Relaxed structures from a DFT study of the etch step *Nb + *Br → NbBr(g) (the Nb is an adatom, and takes Br from the terrace) on Nb(110) with 0.8 Br per nm² on its terrace

They can include metastable forms and reference structures, such as a clean host or a free molecule. Learned potentials proposed many of the starting structures, and made any amorphous part.

A slab (1 Br and 65 Nb atoms), relaxed in r2SCAN+rVV10 with the first 32 atoms held:
66
Lattice="11.4108 0 0 -3.8036 10.7582 0 0 0 22.5" pbc="T T F"
Nb 0.951 1.345 6
Nb 3.804 1.345 6
Nb 6.656 1.345 6
Nb 9.509 1.345 6
Nb 0 4.034 6
Nb 2.853 4.034 6
Nb 5.705 4.034 6
Nb 8.558 4.034 6
Nb -0.951 6.724 6
Nb 1.902 6.724 6
Nb 4.755 6.724 6
Nb 7.607 6.724 6
Nb -1.902 9.413 6
Nb 0.951 9.413 6
Nb 3.804 9.413 6
Nb 6.656 9.413 6
Nb 0 0 8.329
Nb 2.853 0 8.329
Nb 5.705 0 8.329
Nb 8.558 0 8.329
Nb -0.951 2.69 8.329
Nb 1.902 2.69 8.329
Nb 4.755 2.69 8.329
Nb 7.607 2.69 8.329
Nb -1.902 5.379 8.329
Nb 0.951 5.379 8.329
Nb 3.804 5.379 8.329
Nb 6.656 5.379 8.329
Nb -2.853 8.069 8.329
Nb 0 8.069 8.329
Nb 2.853 8.069 8.329
Nb 5.705 8.069 8.329
Nb 9.513 1.335 10.638
Nb 0.941 1.352 10.645
Nb 6.664 1.357 10.618
Nb 0.01 4.034 10.638
Nb -0.96 6.712 10.618
Nb 4.761 6.719 10.572
Nb 3.79 1.345 10.679
Nb 2.849 4.029 10.667
Nb 5.74 4.013 10.658
Nb 8.58 4.019 10.671
Nb 7.639 6.698 10.658
Nb 1.88 6.752 10.694
Nb -1.906 9.426 10.679
Nb 0.934 9.425 10.727
Nb 3.77 9.424 10.694
Nb 6.66 9.419 10.667
Nb 3.809 5.336 12.791
Nb 5.747 8.079 12.79
Nb 0 0.049 12.948
Nb 8.522 0.045 12.911
Nb 4.808 2.648 12.92
Nb 7.679 2.609 12.922
Nb -0.913 2.663 12.914
Nb 1.854 2.675 12.948
Nb -1.803 5.338 12.921
Nb 6.746 5.316 12.95
Nb 0.897 5.398 12.911
Nb -2.795 8.031 12.92
Nb 2.754 0.069 12.955
Nb 5.698 0.147 12.961
Nb -0.141 8.026 12.961
Nb 2.843 8.075 13.047
Nb 4.797 6.696 14.625
Br 1.033 9.355 14.961

A slab (1 Br and 65 Nb atoms), relaxed in r2SCAN+rVV10 with the first 32 atoms held:
66
Lattice="11.4108 0 0 -3.8036 10.7582 0 0 0 22.5" pbc="T T F"
Nb 0.951 1.345 6
Nb 3.804 1.345 6
Nb 6.656 1.345 6
Nb 9.509 1.345 6
Nb 0 4.034 6
Nb 2.853 4.034 6
Nb 5.705 4.034 6
Nb 8.558 4.034 6
Nb -0.951 6.724 6
Nb 1.902 6.724 6
Nb 4.755 6.724 6
Nb 7.607 6.724 6
Nb -1.902 9.413 6
Nb 0.951 9.413 6
Nb 3.804 9.413 6
Nb 6.656 9.413 6
Nb 0 0 8.329
Nb 2.853 0 8.329
Nb 5.705 0 8.329
Nb 8.558 0 8.329
Nb -0.951 2.69 8.329
Nb 1.902 2.69 8.329
Nb 4.755 2.69 8.329
Nb 7.607 2.69 8.329
Nb -1.902 5.379 8.329
Nb 0.951 5.379 8.329
Nb 3.804 5.379 8.329
Nb 6.656 5.379 8.329
Nb -2.853 8.069 8.329
Nb 0 8.069 8.329
Nb 2.853 8.069 8.329
Nb 5.705 8.069 8.329
Nb 6.698 1.335 10.633
Nb -0.001 4.034 10.642
Nb 5.707 4.03 10.555
Nb -0.968 6.714 10.623
Nb 0.949 1.346 10.659
Nb 3.791 1.342 10.686
Nb 9.53 1.329 10.67
Nb 8.592 4.009 10.656
Nb 2.82 4.06 10.67
Nb 1.886 6.743 10.695
Nb 4.728 6.74 10.669
Nb 7.614 6.725 10.652
Nb -1.897 9.423 10.665
Nb 0.942 9.424 10.712
Nb 3.798 9.405 10.669
Nb 6.665 9.403 10.665
Nb 4.726 2.672 12.777
Nb 6.683 5.385 12.788
Nb 7.667 2.633 12.942
Nb -0.875 2.665 12.928
Nb 1.816 2.713 12.942
Nb -1.844 5.344 12.936
Nb 0.853 5.41 12.914
Nb 3.769 5.418 12.944
Nb -2.831 8.082 12.914
Nb 5.666 8.075 12.932
Nb 4.819 10.678 12.917
Nb -3.775 10.751 12.924
Nb 2.784 0.016 13.001
Nb 5.833 0.044 12.981
Nb -0.087 8.013 12.963
Nb 2.83 8.112 12.952
Nb 5.719 3.988 14.61
Br 0.704 9.593 14.976

A slab (1 Br and 65 Nb atoms), relaxed in r2SCAN+rVV10 with the first 32 atoms held:
66
Lattice="11.4108 0 0 -3.8036 10.7582 0 0 0 22.5" pbc="T T F"
Nb 0.951 1.345 6
Nb 3.804 1.345 6
Nb 6.656 1.345 6
Nb 9.509 1.345 6
Nb 0 4.034 6
Nb 2.853 4.034 6
Nb 5.705 4.034 6
Nb 8.558 4.034 6
Nb -0.951 6.724 6
Nb 1.902 6.724 6
Nb 4.755 6.724 6
Nb 7.607 6.724 6
Nb -1.902 9.413 6
Nb 0.951 9.413 6
Nb 3.804 9.413 6
Nb 6.656 9.413 6
Nb 0 0 8.329
Nb 2.853 0 8.329
Nb 5.705 0 8.329
Nb 8.558 0 8.329
Nb -0.951 2.69 8.329
Nb 1.902 2.69 8.329
Nb 4.755 2.69 8.329
Nb 7.607 2.69 8.329
Nb -1.902 5.379 8.329
Nb 0.951 5.379 8.329
Nb 3.804 5.379 8.329
Nb 6.656 5.379 8.329
Nb -2.853 8.069 8.329
Nb 0 8.069 8.329
Nb 2.853 8.069 8.329
Nb 5.705 8.069 8.329
Nb 3.805 1.336 10.644
Nb 6.67 1.334 10.647
Nb 9.509 1.345 10.632
Nb 8.57 4.021 10.642
Nb 1.896 6.718 10.575
Nb 0.94 1.353 10.656
Nb -0.007 4.037 10.669
Nb 2.887 4.007 10.66
Nb 5.74 4.015 10.676
Nb 4.789 6.699 10.673
Nb 7.605 6.732 10.675
Nb -0.981 6.752 10.722
Nb -1.928 9.433 10.695
Nb 0.928 9.429 10.656
Nb 3.812 9.421 10.655
Nb 6.636 9.426 10.656
Nb 0.964 5.32 12.787
Nb 2.888 8.088 12.787
Nb 5.658 0.033 12.923
Nb 8.554 0.041 12.945
Nb 11.33 0.045 12.925
Nb 2.774 0.088 12.902
Nb 1.967 2.641 12.928
Nb 4.838 2.585 12.921
Nb 7.679 2.641 12.921
Nb 10.439 2.672 12.942
Nb 3.892 5.301 12.941
Nb 6.757 5.333 12.895
Nb 5.72 8.07 12.947
Nb 9.449 5.336 13.004
Nb 0.026 8.123 13.016
Nb 8.405 8.153 12.967
Nb 2.089 6.676 14.621
Br -1.553 7.095 15.031

A slab (1 Br and 65 Nb atoms, net moment 0.9 μB), relaxed in r2SCAN+rVV10 with the first 32 atoms held:
66
Lattice="11.4108 0 0 -3.8036 10.7582 0 0 0 22.5" pbc="T T F"
Nb 0.951 1.345 6
Nb 3.804 1.345 6
Nb 6.656 1.345 6
Nb 9.509 1.345 6
Nb 0 4.034 6
Nb 2.853 4.034 6
Nb 5.705 4.034 6
Nb 8.558 4.034 6
Nb -0.951 6.724 6
Nb 1.902 6.724 6
Nb 4.755 6.724 6
Nb 7.607 6.724 6
Nb -1.902 9.413 6
Nb 0.951 9.413 6
Nb 3.804 9.413 6
Nb 6.656 9.413 6
Nb 0 0 8.329
Nb 2.853 0 8.329
Nb 5.705 0 8.329
Nb 8.558 0 8.329
Nb -0.951 2.69 8.329
Nb 1.902 2.69 8.329
Nb 4.755 2.69 8.329
Nb 7.607 2.69 8.329
Nb -1.902 5.379 8.329
Nb 0.951 5.379 8.329
Nb 3.804 5.379 8.329
Nb 6.656 5.379 8.329
Nb -2.853 8.069 8.329
Nb 0 8.069 8.329
Nb 2.853 8.069 8.329
Nb 5.705 8.069 8.329
Nb 9.512 1.336 10.638
Nb 0.942 1.35 10.64
Nb 6.664 1.357 10.62
Nb 0.01 4.032 10.638
Nb -0.959 6.711 10.62
Nb 4.762 6.719 10.589
Nb 3.792 1.345 10.676
Nb 2.846 4.026 10.662
Nb 5.735 4.015 10.656
Nb 8.579 4.02 10.67
Nb 1.883 6.749 10.696
Nb 7.637 6.702 10.657
Nb -1.906 9.424 10.676
Nb 0.937 9.423 10.728
Nb 3.774 9.422 10.696
Nb 6.661 9.423 10.662
Nb 3.814 5.346 12.805
Nb 5.74 8.071 12.803
Nb -0.004 0.043 12.931
Nb 8.522 0.041 12.909
Nb 2.756 0.068 12.946
Nb 7.676 2.614 12.919
Nb -0.914 2.663 12.91
Nb 1.862 2.676 12.931
Nb 4.808 2.657 12.918
Nb -1.805 5.338 12.92
Nb 6.74 5.321 12.947
Nb 0.903 5.398 12.91
Nb -2.803 8.029 12.917
Nb 5.698 0.141 12.959
Nb -0.136 8.028 12.959
Nb 2.856 8.065 13.045
Nb 4.82 6.684 14.698
Br 1.048 9.344 14.962

A slab (64 Nb atoms), relaxed in r2SCAN+rVV10 with the first 32 atoms held:
64
Lattice="11.4108 0 0 -3.8036 10.7582 0 0 0 22.5" pbc="T T F"
Nb 0.951 1.345 6
Nb 3.804 1.345 6
Nb 6.656 1.345 6
Nb 9.509 1.345 6
Nb 0 4.034 6
Nb 2.853 4.034 6
Nb 5.705 4.034 6
Nb 8.558 4.034 6
Nb -0.951 6.724 6
Nb 1.902 6.724 6
Nb 4.755 6.724 6
Nb 7.607 6.724 6
Nb -1.902 9.413 6
Nb 0.951 9.413 6
Nb 3.804 9.413 6
Nb 6.656 9.413 6
Nb 0 0 8.329
Nb 2.853 0 8.329
Nb 5.705 0 8.329
Nb 8.558 0 8.329
Nb -0.951 2.69 8.329
Nb 1.902 2.69 8.329
Nb 4.755 2.69 8.329
Nb 7.607 2.69 8.329
Nb -1.902 5.379 8.329
Nb 0.951 5.379 8.329
Nb 3.804 5.379 8.329
Nb 6.656 5.379 8.329
Nb -2.853 8.069 8.329
Nb 0 8.069 8.329
Nb 2.853 8.069 8.329
Nb 5.705 8.069 8.329
Nb 0.952 1.344 10.659
Nb 3.802 1.345 10.663
Nb 6.656 1.344 10.662
Nb 9.509 1.344 10.664
Nb 0 4.033 10.662
Nb 2.853 4.034 10.663
Nb 5.706 4.034 10.665
Nb 8.559 4.032 10.662
Nb -0.952 6.723 10.662
Nb 1.9 6.724 10.663
Nb 4.754 6.723 10.663
Nb 7.607 6.723 10.664
Nb -1.904 9.414 10.662
Nb 0.949 9.414 10.662
Nb 3.802 9.413 10.664
Nb 6.656 9.413 10.664
Nb 2.848 0.001 12.897
Nb 5.704 0 12.897
Nb 8.556 0.002 12.896
Nb 1.903 2.685 12.896
Nb 4.75 2.689 12.898
Nb 7.611 2.684 12.897
Nb 10.459 2.687 12.895
Nb -1.897 5.374 12.896
Nb 0.943 5.38 12.896
Nb 3.803 5.377 12.895
Nb 6.656 5.379 12.895
Nb -0.001 8.068 12.896
Nb 2.845 8.072 12.895
Nb 5.708 8.067 12.896
Nb 8.555 8.073 12.897
Nb -3.799 10.756 12.899

A molecule (1 Br and 1 Nb atoms, net moment 4 μB), relaxed in r2SCAN+rVV10:
2
pbc="F F F"
Nb 1.184 -0.243 -0.167
Br -1.184 0.243 0.167

A slab (1 Br and 65 Nb atoms, net moment 0.7 μB), relaxed in r2SCAN+rVV10 with the first 32 atoms held:
66
Lattice="11.4108 0 0 -3.8036 10.7582 0 0 0 22.5" pbc="T T F"
Nb 0.951 1.345 6
Nb 3.804 1.345 6
Nb 6.656 1.345 6
Nb 9.509 1.345 6
Nb 0 4.034 6
Nb 2.853 4.034 6
Nb 5.705 4.034 6
Nb 8.558 4.034 6
Nb -0.951 6.724 6
Nb 1.902 6.724 6
Nb 4.755 6.724 6
Nb 7.607 6.724 6
Nb -1.902 9.413 6
Nb 0.951 9.413 6
Nb 3.804 9.413 6
Nb 6.656 9.413 6
Nb 0 0 8.329
Nb 2.853 0 8.329
Nb 5.705 0 8.329
Nb 8.558 0 8.329
Nb -0.951 2.69 8.329
Nb 1.902 2.69 8.329
Nb 4.755 2.69 8.329
Nb 7.607 2.69 8.329
Nb -1.902 5.379 8.329
Nb 0.951 5.379 8.329
Nb 3.804 5.379 8.329
Nb 6.656 5.379 8.329
Nb -2.853 8.069 8.329
Nb 0 8.069 8.329
Nb 2.853 8.069 8.329
Nb 5.705 8.069 8.329
Nb 0.002 4.036 10.649
Nb 5.695 4.02 10.603
Nb 8.603 4.018 10.648
Nb -0.96 6.734 10.649
Nb 7.617 6.737 10.644
Nb -1.907 9.42 10.63
Nb 0.935 9.415 10.638
Nb 0.957 1.34 10.652
Nb 6.687 1.333 10.715
Nb 9.522 1.327 10.681
Nb 3.797 1.357 10.696
Nb 2.813 4.047 10.665
Nb 1.876 6.74 10.677
Nb 4.733 6.743 10.665
Nb 3.803 9.419 10.672
Nb 6.666 9.403 10.656
Nb 6.694 5.42 12.764
Nb -0.881 2.655 12.913
Nb 1.865 2.729 12.933
Nb 4.716 2.739 12.896
Nb -1.836 5.35 12.928
Nb 0.824 5.431 12.929
Nb 3.731 5.421 12.931
Nb -2.858 8.095 12.936
Nb -0.05 8.118 12.908
Nb 2.784 8.134 12.921
Nb 5.685 8.08 12.95
Nb -3.757 10.715 12.913
Nb 1.909 10.679 12.95
Nb 4.849 10.672 12.931
Nb -0.99 10.757 12.905
Nb 7.726 2.698 12.981
Nb 5.591 4.412 14.735
Br 6.232 1.676 15.049

A slab (1 Br and 65 Nb atoms, net moment 0.9 μB), relaxed in r2SCAN+rVV10 with the first 32 atoms held:
66
Lattice="11.4108 0 0 -3.8036 10.7582 0 0 0 22.5" pbc="T T F"
Nb 0.951 1.345 6
Nb 3.804 1.345 6
Nb 6.656 1.345 6
Nb 9.509 1.345 6
Nb 0 4.034 6
Nb 2.853 4.034 6
Nb 5.705 4.034 6
Nb 8.558 4.034 6
Nb -0.951 6.724 6
Nb 1.902 6.724 6
Nb 4.755 6.724 6
Nb 7.607 6.724 6
Nb -1.902 9.413 6
Nb 0.951 9.413 6
Nb 3.804 9.413 6
Nb 6.656 9.413 6
Nb 0 0 8.329
Nb 2.853 0 8.329
Nb 5.705 0 8.329
Nb 8.558 0 8.329
Nb -0.951 2.69 8.329
Nb 1.902 2.69 8.329
Nb 4.755 2.69 8.329
Nb 7.607 2.69 8.329
Nb -1.902 5.379 8.329
Nb 0.951 5.379 8.329
Nb 3.804 5.379 8.329
Nb 6.656 5.379 8.329
Nb -2.853 8.069 8.329
Nb 0 8.069 8.329
Nb 2.853 8.069 8.329
Nb 5.705 8.069 8.329
Nb 2.85 4.03 10.59
Nb 8.549 4.033 10.646
Nb 4.761 6.734 10.649
Nb 7.593 6.731 10.645
Nb -1.917 9.42 10.642
Nb 6.657 9.413 10.63
Nb 0.952 1.334 10.665
Nb 3.837 1.327 10.725
Nb 6.682 1.328 10.696
Nb 9.519 1.339 10.656
Nb 5.723 4.02 10.656
Nb -0.036 4.057 10.662
Nb -0.977 6.748 10.673
Nb 1.871 6.748 10.67
Nb 0.96 9.413 10.675
Nb 3.822 9.399 10.654
Nb 1.843 2.692 12.792
Nb 3.803 5.405 12.804
Nb 7.71 2.645 12.899
Nb 10.39 2.741 12.927
Nb 6.69 5.345 12.919
Nb 0.852 5.44 12.94
Nb 9.391 5.426 12.922
Nb -0.074 8.143 12.897
Nb 2.851 8.074 12.939
Nb 5.747 8.068 12.931
Nb 8.496 8.116 12.911
Nb 4.822 10.698 12.921
Nb 7.601 10.735 12.928
Nb 4.781 2.738 13.014
Nb 2.035 10.645 12.963
Nb -0.969 10.694 13.003
Nb 2.683 4.188 14.691
Br 4.369 0.896 15.034

A slab (1 Br and 65 Nb atoms, net moment 0.7 μB), relaxed in r2SCAN+rVV10 with the first 32 atoms held:
66
Lattice="11.4108 0 0 -3.8036 10.7582 0 0 0 22.5" pbc="T T F"
Nb 0.951 1.345 6
Nb 3.804 1.345 6
Nb 6.656 1.345 6
Nb 9.509 1.345 6
Nb 0 4.034 6
Nb 2.853 4.034 6
Nb 5.705 4.034 6
Nb 8.558 4.034 6
Nb -0.951 6.724 6
Nb 1.902 6.724 6
Nb 4.755 6.724 6
Nb 7.607 6.724 6
Nb -1.902 9.413 6
Nb 0.951 9.413 6
Nb 3.804 9.413 6
Nb 6.656 9.413 6
Nb 0 0 8.329
Nb 2.853 0 8.329
Nb 5.705 0 8.329
Nb 8.558 0 8.329
Nb -0.951 2.69 8.329
Nb 1.902 2.69 8.329
Nb 4.755 2.69 8.329
Nb 7.607 2.69 8.329
Nb -1.902 5.379 8.329
Nb 0.951 5.379 8.329
Nb 3.804 5.379 8.329
Nb 6.656 5.379 8.329
Nb -2.853 8.069 8.329
Nb 0 8.069 8.329
Nb 2.853 8.069 8.329
Nb 5.705 8.069 8.329
Nb 2.842 4.02 10.602
Nb 8.56 4.036 10.648
Nb 4.765 6.737 10.644
Nb 7.6 6.732 10.65
Nb -1.918 9.414 10.638
Nb 6.653 9.417 10.631
Nb 3.834 1.333 10.717
Nb 6.671 1.325 10.683
Nb 9.516 1.34 10.651
Nb 0.945 1.358 10.695
Nb -0.04 4.048 10.663
Nb 5.75 4.017 10.652
Nb -0.977 6.74 10.676
Nb 1.878 6.744 10.665
Nb 0.948 9.419 10.673
Nb 3.815 9.403 10.655
Nb 3.839 5.425 12.761
Nb 1.861 2.742 12.898
Nb 7.68 2.656 12.913
Nb 10.422 2.729 12.931
Nb 6.722 5.348 12.928
Nb 0.877 5.42 12.934
Nb 9.385 5.431 12.93
Nb -0.073 8.134 12.922
Nb 2.828 8.086 12.946
Nb 5.705 8.094 12.937
Nb 8.51 8.116 12.91
Nb 1.996 10.67 12.934
Nb 4.808 10.713 12.912
Nb 7.567 10.756 12.907
Nb 4.876 2.693 12.983
Nb -0.947 10.682 12.95
Nb 2.758 4.416 14.731
Br 3.377 1.684 15.052
